Relaxed structures from a DFT study of the reaction SiH4(g) → SiH3* + H* (dissociative adsorption) at the two atoms of one dimer (bare Si and bare Si) on clean Si(001)-2×1, with one Ge atom in the nearest like top site that isn't bonded to the site

They can include metastable forms and reference structures, such as a clean host or a free molecule. Learned potentials proposed many of the starting structures, and made any amorphous part.

A slab (GeH36Si112), relaxed in r2SCAN+rVV10 with the first 64 atoms held:
149
Lattice="15.3748 0 0 0 15.3748 0 0 0 25" pbc="T T F"
H 1.922 0.789 6
H 5.766 0.789 6
H 9.609 0.789 6
H 13.453 0.789 6
H 1.922 3.055 6
H 5.766 3.055 6
H 9.609 3.055 6
H 13.453 3.055 6
H 1.922 4.633 6
H 5.766 4.633 6
H 9.609 4.633 6
H 13.453 4.633 6
H 1.922 6.899 6
H 5.766 6.899 6
H 9.609 6.899 6
H 13.453 6.899 6
H 1.922 8.476 6
H 5.766 8.476 6
H 9.609 8.476 6
H 13.453 8.476 6
H 1.922 10.742 6
H 5.766 10.742 6
H 9.609 10.742 6
H 13.453 10.742 6
H 1.922 12.32 6
H 5.766 12.32 6
H 9.609 12.32 6
H 13.453 12.32 6
H 1.922 14.586 6
H 5.766 14.586 6
H 9.609 14.586 6
H 13.453 14.586 6
Si 1.922 1.922 6.968
Si 5.766 1.922 6.968
Si 9.609 1.922 6.968
Si 13.453 1.922 6.968
Si 1.922 5.766 6.968
Si 5.766 5.766 6.968
Si 9.609 5.766 6.968
Si 13.453 5.766 6.968
Si 1.922 9.609 6.968
Si 5.766 9.609 6.968
Si 9.609 9.609 6.968
Si 13.453 9.609 6.968
Si 1.922 13.453 6.968
Si 5.766 13.453 6.968
Si 9.609 13.453 6.968
Si 13.453 13.453 6.968
Si 0 1.922 8.327
Si 3.844 1.922 8.327
Si 7.687 1.922 8.327
Si 11.531 1.922 8.327
Si 0 5.766 8.327
Si 3.844 5.766 8.327
Si 7.687 5.766 8.327
Si 11.531 5.766 8.327
Si 0 9.609 8.327
Si 3.844 9.609 8.327
Si 7.687 9.609 8.327
Si 11.531 9.609 8.327
Si 0 13.453 8.327
Si 3.844 13.453 8.327
Si 7.687 13.453 8.327
Si 11.531 13.453 8.327
Si 3.908 -0.001 9.681
Si 7.674 0.003 9.686
Si 11.59 0 9.687
Si 15.358 -0.001 9.686
Si 3.863 3.844 9.685
Si 7.625 3.844 9.683
Si 11.548 3.844 9.684
Si 15.312 3.844 9.68
Si 3.908 7.688 9.681
Si 7.674 7.684 9.686
Si 11.59 7.687 9.687
Si 15.357 7.688 9.686
Si 3.86 11.531 9.684
Si 7.621 11.531 9.677
Si 11.547 11.531 9.683
Si 15.31 11.531 9.68
Si 1.891 3.843 10.938
Si 9.581 3.843 10.941
Si 1.953 7.689 10.942
Si 1.89 11.531 10.937
Si 9.575 11.531 10.93
Si 1.954 15.372 10.942
Si 9.637 0.008 10.955
Si 9.636 7.679 10.955
Si 5.795 0 11.136
Si 5.739 3.844 11.143
Si 13.426 3.843 11.139
Si 5.794 7.687 11.136
Si 13.48 7.691 11.143
Si 5.737 11.531 11.138
Si 13.425 11.531 11.139
Si 13.48 15.371 11.143
Si 1.923 1.922 12.266
Si 9.605 1.935 12.285
Si 1.923 5.765 12.266
Si 9.605 5.752 12.284
Si 1.924 9.613 12.269
Si 9.602 9.611 12.258
Si 1.924 13.449 12.269
Si 9.603 13.45 12.259
Si 5.771 1.918 12.546
Si 13.457 1.921 12.545
Si 5.771 5.769 12.547
Si 13.457 5.766 12.545
Si 5.779 9.608 12.542
Si 5.779 13.454 12.543
Si 13.449 9.615 12.552
Si 13.449 13.447 12.553
Si 3.741 1.817 13.798
Si 11.439 1.825 13.808
Si 0.107 2.029 13.801
Si 7.786 2.022 13.815
Si 0.108 5.656 13.801
Si 7.787 5.664 13.815
Si 3.741 5.873 13.798
Si 11.439 5.865 13.808
Si 3.751 9.499 13.793
Si 11.4 9.521 13.773
Si 0.107 9.718 13.803
Si 7.799 9.736 13.805
Si 0.108 13.342 13.804
Si 7.799 13.325 13.805
Si 11.4 13.542 13.774
Si 3.752 13.566 13.794
Si 0.989 -0.001 14.535
Si 2.855 3.845 14.534
Si 0.99 7.686 14.533
Si 8.674 7.699 14.511
Si 2.888 11.533 14.525
Si 8.673 15.362 14.51
Si 10.566 3.845 14.569
Si 10.586 11.531 14.691
Si 10.897 7.703 15.231
Si 10.896 15.361 15.231
Si 3.214 0.001 15.253
Si 0.631 3.842 15.26
Si 3.214 7.689 15.252
Si 0.667 11.53 15.256
Si 8.27 11.53 15.32
Ge 8.268 3.843 15.412
H 13.264 10.292 16.264
H 13.256 12.779 16.296
H 11.192 11.528 16.397
Si 12.692 11.526 16.829
H 12.624 11.507 18.307

A slab (GeH36Si112), relaxed in r2SCAN+rVV10 with the first 64 atoms held:
149
Lattice="15.3748 0 0 0 15.3748 0 0 0 25" pbc="T T F"
H 1.922 0.789 6
H 5.766 0.789 6
H 9.609 0.789 6
H 13.453 0.789 6
H 1.922 3.055 6
H 5.766 3.055 6
H 9.609 3.055 6
H 13.453 3.055 6
H 1.922 4.633 6
H 5.766 4.633 6
H 9.609 4.633 6
H 13.453 4.633 6
H 1.922 6.899 6
H 5.766 6.899 6
H 9.609 6.899 6
H 13.453 6.899 6
H 1.922 8.476 6
H 5.766 8.476 6
H 9.609 8.476 6
H 13.453 8.476 6
H 1.922 10.742 6
H 5.766 10.742 6
H 9.609 10.742 6
H 13.453 10.742 6
H 1.922 12.32 6
H 5.766 12.32 6
H 9.609 12.32 6
H 13.453 12.32 6
H 1.922 14.586 6
H 5.766 14.586 6
H 9.609 14.586 6
H 13.453 14.586 6
Si 1.922 1.922 6.968
Si 5.766 1.922 6.968
Si 9.609 1.922 6.968
Si 13.453 1.922 6.968
Si 1.922 5.766 6.968
Si 5.766 5.766 6.968
Si 9.609 5.766 6.968
Si 13.453 5.766 6.968
Si 1.922 9.609 6.968
Si 5.766 9.609 6.968
Si 9.609 9.609 6.968
Si 13.453 9.609 6.968
Si 1.922 13.453 6.968
Si 5.766 13.453 6.968
Si 9.609 13.453 6.968
Si 13.453 13.453 6.968
Si 0 1.922 8.327
Si 3.844 1.922 8.327
Si 7.687 1.922 8.327
Si 11.531 1.922 8.327
Si 0 5.766 8.327
Si 3.844 5.766 8.327
Si 7.687 5.766 8.327
Si 11.531 5.766 8.327
Si 0 9.609 8.327
Si 3.844 9.609 8.327
Si 7.687 9.609 8.327
Si 11.531 9.609 8.327
Si 0 13.453 8.327
Si 3.844 13.453 8.327
Si 7.687 13.453 8.327
Si 11.531 13.453 8.327
Si 3.908 -0.001 9.68
Si 7.674 0.001 9.687
Si 11.59 0.001 9.687
Si 15.357 0 9.686
Si 3.862 3.844 9.687
Si 7.625 3.845 9.683
Si 11.548 3.842 9.684
Si 15.311 3.844 9.681
Si 3.907 7.688 9.679
Si 7.674 7.686 9.686
Si 11.595 7.686 9.681
Si 15.357 7.688 9.684
Si 3.861 11.53 9.686
Si 7.626 11.53 9.683
Si 11.548 11.533 9.683
Si 15.31 11.531 9.682
Si 1.954 -0.001 10.937
Si 1.89 3.845 10.941
Si 9.582 3.844 10.94
Si 1.953 7.688 10.936
Si 9.644 7.68 10.944
Si 1.89 11.53 10.941
Si 9.582 11.532 10.94
Si 9.638 0.008 10.958
Si 13.479 -0.001 11.143
Si 5.738 3.847 11.143
Si 13.425 3.842 11.138
Si 5.791 7.689 11.134
Si 13.481 7.689 11.138
Si 5.738 11.528 11.142
Si 13.422 11.534 11.14
Si 5.793 15.373 11.137
Si 1.923 1.921 12.266
Si 9.599 1.936 12.284
Si 1.919 5.77 12.267
Si 9.606 5.755 12.271
Si 1.918 9.606 12.268
Si 9.612 9.61 12.257
Si 1.921 13.453 12.266
Si 9.603 13.451 12.274
Si 5.767 1.919 12.542
Si 13.453 1.922 12.55
Si 5.769 5.775 12.548
Si 13.444 5.763 12.541
Si 5.769 9.604 12.549
Si 13.44 9.612 12.544
Si 5.766 13.451 12.547
Si 13.448 13.454 12.554
Si 3.743 1.812 13.796
Si 11.428 1.833 13.807
Si 0.108 2.023 13.802
Si 7.777 2.029 13.814
Si 0.095 5.653 13.794
Si 7.804 5.677 13.784
Si 3.738 5.878 13.798
Si 11.427 5.878 13.804
Si 3.736 9.503 13.8
Si 11.417 9.488 13.802
Si 0.093 9.721 13.794
Si 7.815 9.701 13.772
Si 0.106 13.349 13.803
Si 7.785 13.335 13.81
Si 3.74 13.561 13.799
Si 11.418 13.555 13.808
Si 1.003 -0.002 14.537
Si 2.864 3.843 14.528
Si 10.551 3.859 14.549
Si 0.956 7.687 14.525
Si 2.854 11.534 14.533
Si 10.536 11.518 14.531
Si 8.656 15.373 14.528
Si 8.625 7.688 14.673
Si 10.877 0.007 15.243
Si 0.642 3.843 15.249
Si 8.311 11.506 15.247
Si 3.229 0.001 15.263
Si 3.177 7.689 15.25
Si 10.94 7.683 15.304
Si 0.63 11.53 15.255
Ge 8.261 3.864 15.389
H 5.965 6.454 16.316
H 5.954 8.938 16.29
H 8.03 7.705 16.388
Si 6.539 7.703 16.842
H 6.629 7.717 18.318

A slab (GeH36Si112), relaxed in r2SCAN+rVV10 with the first 64 atoms held:
149
Lattice="15.3748 0 0 0 15.3748 0 0 0 25" pbc="T T F"
H 1.922 0.789 6
H 5.766 0.789 6
H 9.609 0.789 6
H 13.453 0.789 6
H 1.922 3.055 6
H 5.766 3.055 6
H 9.609 3.055 6
H 13.453 3.055 6
H 1.922 4.633 6
H 5.766 4.633 6
H 9.609 4.633 6
H 13.453 4.633 6
H 1.922 6.899 6
H 5.766 6.899 6
H 9.609 6.899 6
H 13.453 6.899 6
H 1.922 8.476 6
H 5.766 8.476 6
H 9.609 8.476 6
H 13.453 8.476 6
H 1.922 10.742 6
H 5.766 10.742 6
H 9.609 10.742 6
H 13.453 10.742 6
H 1.922 12.32 6
H 5.766 12.32 6
H 9.609 12.32 6
H 13.453 12.32 6
H 1.922 14.586 6
H 5.766 14.586 6
H 9.609 14.586 6
H 13.453 14.586 6
Si 1.922 1.922 6.968
Si 5.766 1.922 6.968
Si 9.609 1.922 6.968
Si 13.453 1.922 6.968
Si 1.922 5.766 6.968
Si 5.766 5.766 6.968
Si 9.609 5.766 6.968
Si 13.453 5.766 6.968
Si 1.922 9.609 6.968
Si 5.766 9.609 6.968
Si 9.609 9.609 6.968
Si 13.453 9.609 6.968
Si 1.922 13.453 6.968
Si 5.766 13.453 6.968
Si 9.609 13.453 6.968
Si 13.453 13.453 6.968
Si 0 1.922 8.327
Si 3.844 1.922 8.327
Si 7.687 1.922 8.327
Si 11.531 1.922 8.327
Si 0 5.766 8.327
Si 3.844 5.766 8.327
Si 7.687 5.766 8.327
Si 11.531 5.766 8.327
Si 0 9.609 8.327
Si 3.844 9.609 8.327
Si 7.687 9.609 8.327
Si 11.531 9.609 8.327
Si 0 13.453 8.327
Si 3.844 13.453 8.327
Si 7.687 13.453 8.327
Si 11.531 13.453 8.327
Si 3.909 -0.001 9.681
Si 7.673 0.003 9.688
Si 11.589 0.001 9.686
Si 15.359 0 9.684
Si 3.863 3.844 9.685
Si 7.624 3.843 9.682
Si 11.548 3.843 9.683
Si 15.312 3.843 9.679
Si 3.909 7.689 9.682
Si 7.673 7.685 9.689
Si 11.589 7.687 9.687
Si 15.359 7.688 9.685
Si 3.86 11.531 9.685
Si 7.62 11.531 9.679
Si 11.546 11.531 9.683
Si 15.31 11.531 9.68
Si 1.955 0 10.94
Si 1.892 3.843 10.937
Si 9.58 3.842 10.938
Si 1.954 7.689 10.941
Si 1.889 11.531 10.938
Si 9.574 11.53 10.934
Si 9.637 0.008 10.956
Si 9.637 7.681 10.958
Si 13.482 -0.001 11.138
Si 5.739 3.843 11.143
Si 13.427 3.842 11.136
Si 5.794 7.69 11.141
Si 13.481 7.69 11.139
Si 5.736 11.531 11.14
Si 13.425 11.53 11.137
Si 5.794 15.372 11.141
Si 1.924 1.923 12.265
Si 9.604 1.937 12.284
Si 9.603 5.75 12.28
Si 1.924 5.765 12.264
Si 1.922 9.612 12.268
Si 9.606 9.613 12.268
Si 1.922 13.452 12.266
Si 9.603 13.451 12.263
Si 5.769 1.918 12.547
Si 13.459 1.921 12.542
Si 5.769 5.768 12.547
Si 13.46 5.765 12.541
Si 13.451 9.612 12.548
Si 13.454 13.451 12.544
Si 5.775 9.613 12.551
Si 5.774 13.45 12.551
Si 3.741 1.816 13.799
Si 11.44 1.823 13.804
Si 0.108 2.03 13.799
Si 7.786 2.022 13.815
Si 0.109 5.657 13.798
Si 7.786 5.661 13.813
Si 3.74 5.871 13.798
Si 11.44 5.857 13.798
Si 3.742 9.507 13.8
Si 11.412 9.517 13.781
Si 0.103 9.718 13.803
Si 7.799 9.738 13.813
Si 0.105 13.345 13.8
Si 7.798 13.324 13.811
Si 3.741 13.559 13.8
Si 11.412 13.552 13.768
Si 0.991 0 14.532
Si 2.853 3.844 14.534
Si 0.989 7.688 14.532
Si 8.671 7.696 14.509
Si 2.856 11.533 14.54
Si 8.674 15.363 14.51
Si 10.568 3.841 14.566
Si 10.6 11.537 14.67
Si 3.212 7.689 15.25
Si 10.894 7.687 15.224
Si 10.897 15.363 15.23
Si 3.214 0 15.254
Si 0.628 3.843 15.26
Si 0.627 11.533 15.263
Si 8.296 11.533 15.32
Ge 8.271 3.842 15.412
H 11.456 11.762 16.262
H 13.083 10.153 17.031
Si 11.893 10.907 17.469
H 10.75 10.054 17.835
H 12.202 11.927 18.494
